Relaxed structures from a DFT study of these cases:
- the reaction Zr(acac)3* + Hacac(g) → Zr(acac)4* + H* (on O) at a top Zr atom (originally bonded to 6 O) on bare monoclinic ZrO2(-111)
- a top Zr atom (originally bonded to 6 O) carrying 3 acac (the surface has 3 H on its O atoms) on bare monoclinic ZrO2(-111)
- a top Zr atom (originally bonded to 6 O) carrying 4 acac (the surface has 4 H on its O atoms) on bare monoclinic ZrO2(-111)
- the etch reaction ZrO2(s) + 4 Hacac(g) → Zr(acac)4(g) + 2 H2O(g) of bulk ZrO2 (P21/c)
- the reaction Zr* + 4 Hacac(g) → Zr vacancy holding 4 H + Zr(acac)4(g) at a top Zr atom (originally bonded to 6 O) on bare monoclinic ZrO2(-111)
- the reaction Zr(acac)4* + 4 H* (on O) → Zr vacancy holding 4 H + Zr(acac)4(g) at a top Zr atom (originally bonded to 6 O) on bare monoclinic ZrO2(-111)

They can include metastable forms and reference structures, such as a clean host or a free molecule. Learned potentials proposed many of the starting structures, and made any amorphous part.

A slab (C20H32O80Zr36), relaxed in r2SCAN+rVV10 with the first 36 atoms held:
168
Lattice="11.9703 0 0 -4.9808 11.1149 0 0 0 27.5" pbc="T T F"
O 8.003 3.232 6
O 2.352 6.937 6
O -3.298 10.642 6
O 10.682 0.442 6.446
O 5.031 4.147 6.446
O -0.619 7.852 6.446
O 4.436 0.532 6.537
O -1.214 4.237 6.537
O 5.106 7.942 6.537
O 8.232 0.659 6.926
Zr 9.528 2.347 6.899
O 2.582 4.364 6.926
Zr 3.877 6.052 6.899
O -3.069 8.069 6.926
Zr -1.773 9.757 6.899
O 1.8 2.027 7.142
O 8.12 5.732 7.142
O 2.47 9.437 7.142
Zr 3.832 2.599 7.155
Zr -1.819 6.304 7.155
Zr 4.501 10.009 7.155
Zr 6.307 0.128 7.431
Zr 0.589 0.353 7.428
Zr 0.657 3.833 7.431
Zr 6.909 4.058 7.428
Zr 6.976 7.538 7.431
Zr 1.258 7.763 7.428
O 5.876 2.143 7.948
O 0.226 5.848 7.948
O 6.546 9.553 7.948
O -0.562 2.257 8.149
O 5.758 5.962 8.149
O 0.108 9.667 8.149
O 8.593 3.098 8.498
O 2.943 6.803 8.498
O -2.708 10.508 8.498
O 3.767 2.944 9.144
O -1.876 6.661 9.125
O 4.426 10.365 9.143
O 6.698 0.194 9.522
O 1.045 3.911 9.504
O 7.345 7.612 9.509
O 0.242 0.312 9.714
O 0.923 7.718 9.73
O 6.574 4.008 9.751
Zr 5.567 2.063 10.067
Zr -0.122 5.763 10.069
Zr 6.191 9.483 10.061
O -1.399 4.166 10.231
O 4.265 0.482 10.271
Zr -0.274 2.284 10.258
Zr 6.061 5.987 10.292
O 4.93 7.855 10.275
Zr 0.395 9.697 10.276
Zr 2.957 7.255 10.492
Zr -2.703 11.014 10.497
O 9.751 1.717 10.622
Zr 8.609 3.577 10.551
O 4.09 5.422 10.571
O -1.561 9.165 10.563
Zr -2.857 7.586 10.724
Zr 8.45 0.15 10.812
Zr 2.787 3.846 10.767
O 1.771 1.896 11.091
O 8.148 5.598 11.076
O 2.469 9.262 11.116
O 7.304 1.962 11.335
O 1.646 5.675 11.307
O -4.001 9.43 11.256
O 4.579 3.009 11.646
O -1.093 6.721 11.62
O 5.177 10.306 11.654
O -0.206 2.763 12.287
O 0.429 10.096 12.327
O 6.117 6.365 12.352
H -0.998 3.082 12.744
O 8.796 3.662 12.696
O 3.256 7.276 12.664
O -2.377 11.066 12.665
O -3.227 7.529 12.79
O 8.12 0.038 12.949
O 2.47 3.744 12.905
Zr 1.433 1.807 13.338
Zr 7.925 5.471 13.312
Zr 2.164 9.144 13.258
O 0.19 0.145 13.394
Zr 2.06 5.719 13.532
Zr -3.619 9.487 13.456
O 5.729 1.475 13.641
Zr 7.77 2.097 13.621
Zr 4.561 3.261 13.617
Zr -1.164 7.075 13.604
O 0.01 5.224 13.66
O 0.943 7.568 13.73
Zr 5.198 10.634 13.679
Zr 5.079 7.232 13.802
O 6.414 8.816 13.787
Zr -0.578 10.991 13.791
O 6.573 3.859 13.919
O 4.067 5.334 14.218
O -1.592 9.081 14.157
O 9.753 1.497 14.256
H -0.18 4.519 14.294
O 3.332 1.724 14.368
O 3.937 9.033 14.358
O -2.481 5.88 14.493
O 0.359 2.495 14.872
O 1.065 10.107 14.9
O 6.584 6.307 15.001
H 6.233 5.448 15.28
H 1.602 10.843 15.276
O 1.673 5.385 15.638
O -3.769 9.96 15.596
O 7.286 1.228 15.73
O 8.86 3.343 15.771
O 5.632 10.947 15.947
Zr 10.768 2.131 15.957
H -2.755 7.586 16.448
H 3.217 7.321 16.486
C -4.029 9.26 16.61
H 4.651 1.119 16.727
C 6.659 1.812 16.672
C 8.094 3.795 16.693
H 3.599 9.384 16.701
C 1.979 5.628 16.839
H 4.092 5.821 16.751
H 7.842 5.869 16.83
O -0.578 4.028 16.914
C 5.583 10.019 16.852
C 6.941 3.114 17.095
C 3.238 6.412 17.092
H 9.475 5.332 17.192
C -2.927 8.403 17.157
H -2.002 8.981 17.193
C 6.664 9.23 17.214
C 5.554 1.047 17.348
O 0.392 1.399 17.334
C 8.427 5.096 17.34
H 0.834 11.105 17.427
C 4.242 9.812 17.477
H 3.801 10.775 17.729
O 9.747 1.806 17.902
H 6.347 3.538 17.894
C -0.016 4.529 17.928
C 1.198 5.238 17.934
H 6.514 8.53 18.025
H 3.368 6.681 18.139
H -3.158 7.981 18.135
H 2.368 0.119 18.169
H 5.313 1.455 18.329
H 4.272 9.152 18.341
H 8.154 5.1 18.397
C 0.453 0.981 18.518
H 1.538 5.572 18.906
C 1.814 0.557 18.998
C 10.06 1.369 19.057
H -1.685 3.957 19.155
H 2.36 1.45 19.319
C -0.704 4.405 19.272
C 11.332 0.935 19.41
H 8.098 0.799 19.668
H -0.803 5.39 19.733
H -3.217 10.978 19.837
H -0.108 3.785 19.945
C 8.948 1.357 20.069
H 8.6 2.381 20.226
H 11.498 0.561 20.411
H 9.252 0.928 21.022

A slab (C20H32O80Zr36), relaxed in r2SCAN+rVV10 with the first 36 atoms held:
168
Lattice="11.9703 0 0 -4.9808 11.1149 0 0 0 27.5" pbc="T T F"
O 8.003 3.232 6
O 2.352 6.937 6
O -3.298 10.642 6
O 10.682 0.442 6.446
O 5.031 4.147 6.446
O -0.619 7.852 6.446
O 4.436 0.532 6.537
O -1.214 4.237 6.537
O 5.106 7.942 6.537
O 8.232 0.659 6.926
Zr 9.528 2.347 6.899
O 2.582 4.364 6.926
Zr 3.877 6.052 6.899
O -3.069 8.069 6.926
Zr -1.773 9.757 6.899
O 1.8 2.027 7.142
O 8.12 5.732 7.142
O 2.47 9.437 7.142
Zr 3.832 2.599 7.155
Zr -1.819 6.304 7.155
Zr 4.501 10.009 7.155
Zr 6.307 0.128 7.431
Zr 0.589 0.353 7.428
Zr 0.657 3.833 7.431
Zr 6.909 4.058 7.428
Zr 6.976 7.538 7.431
Zr 1.258 7.763 7.428
O 5.876 2.143 7.948
O 0.226 5.848 7.948
O 6.546 9.553 7.948
O -0.562 2.257 8.149
O 5.758 5.962 8.149
O 0.108 9.667 8.149
O 8.593 3.098 8.498
O 2.943 6.803 8.498
O -2.708 10.508 8.498
O 3.761 2.925 9.146
O -1.877 6.657 9.121
O 4.425 10.366 9.143
O 6.693 0.192 9.522
O 1.039 3.9 9.51
O 7.346 7.622 9.505
O 0.242 0.319 9.709
O 0.929 7.721 9.729
O 6.568 3.997 9.763
Zr 5.569 2.06 10.071
Zr -0.124 5.776 10.063
Zr 6.193 9.483 10.058
O 4.271 0.476 10.303
Zr -0.293 2.287 10.26
O -1.391 4.17 10.261
Zr 6.076 5.986 10.293
O 4.937 7.862 10.274
Zr 0.396 9.691 10.28
Zr 2.973 7.263 10.497
O -1.568 9.164 10.536
Zr -2.698 10.992 10.478
O 9.744 1.725 10.628
Zr 8.602 3.597 10.584
O 4.095 5.416 10.555
Zr -2.865 7.574 10.733
Zr 8.447 0.142 10.815
Zr 2.803 3.854 10.753
O 1.757 1.885 11.103
O 8.146 5.613 11.054
O 2.477 9.269 11.117
O 7.292 1.938 11.348
O 1.661 5.67 11.283
O -4.002 9.438 11.262
O -1.091 6.751 11.603
O 5.198 10.35 11.646
O 4.565 3 11.655
O 6.09 6.332 12.336
O 0.411 10.001 12.348
O -0.276 2.679 12.364
O 8.743 3.648 12.702
O 3.225 7.274 12.657
O -2.378 11.047 12.654
O -3.222 7.531 12.799
H -1.109 2.54 12.852
O 2.416 3.71 12.886
O 8.121 0.007 12.965
H -0.32 4.363 13.187
Zr 1.498 1.74 13.254
Zr 2.179 9.093 13.277
Zr 7.841 5.509 13.419
O 0.206 0.188 13.5
O 0.013 5.215 13.514
Zr 2.056 5.712 13.481
Zr -3.626 9.475 13.467
O 5.708 1.429 13.643
Zr 7.73 2.091 13.593
Zr 4.549 3.256 13.633
Zr -1.17 7.046 13.609
O 6.389 8.866 13.686
Zr 5.182 10.59 13.671
Zr -0.569 10.943 13.799
O 6.532 3.799 13.906
Zr 5.165 7.157 13.888
O 0.961 7.504 13.876
O 9.8 1.528 14.217
O 4.016 5.291 14.198
O -1.613 9.078 14.194
O 3.306 1.698 14.372
O 3.942 9.009 14.384
O -2.45 5.869 14.505
O 6.67 6.377 14.864
O 1.068 10.065 14.906
O 0.408 2.562 14.951
H 0.779 3.394 15.315
H 1.62 10.801 15.264
O 1.591 5.032 15.614
O -3.868 9.88 15.616
O 7.31 1.121 15.731
O 8.784 3.274 15.791
Zr 10.62 2.068 15.993
O 5.526 10.936 15.967
H 2.567 7.459 16.167
H -2.892 7.504 16.433
H 7.61 5.761 16.599
H 3.756 6.214 16.57
C 7.822 9.183 16.622
H 4.648 0.956 16.726
C 6.651 1.667 16.674
C 7.969 3.721 16.685
C 1.729 5.597 16.74
H 3.498 9.348 16.719
O -0.708 3.895 16.946
C 2.795 6.646 16.864
C 5.472 9.996 16.869
C 6.875 2.974 17.111
H 9.24 5.358 17.133
C 8.197 5.078 17.235
C -3.071 8.297 17.168
H -2.143 8.866 17.243
C 6.538 9.189 17.222
C 5.56 0.863 17.331
O 0.286 1.336 17.319
H 0.841 10.92 17.367
C 4.131 9.793 17.492
H 3.681 10.754 17.735
O 9.64 1.738 17.897
H 6.236 3.385 17.881
C -0.232 4.554 17.917
C 0.926 5.335 17.863
H 2.86 7.058 17.868
H 6.367 8.48 18.021
H 2.291 0.141 18.133
H -3.329 7.847 18.125
H 5.329 1.236 18.328
H 7.843 5.166 18.264
H 4.168 9.142 18.363
C 0.369 0.971 18.518
H 1.173 5.877 18.766
C 1.727 0.522 18.983
C 9.983 1.378 19.074
H 10.025 4.045 19.105
C -0.987 4.539 19.228
C 11.266 0.993 19.434
H 2.265 1.389 19.378
H -1.145 5.558 19.588
H 8.086 0.7 19.763
H -3.316 10.888 19.772
H -0.405 4.007 19.984
C 8.876 1.382 20.089
H 8.429 2.378 20.126
H 11.447 0.673 20.451
H 9.218 1.094 21.081
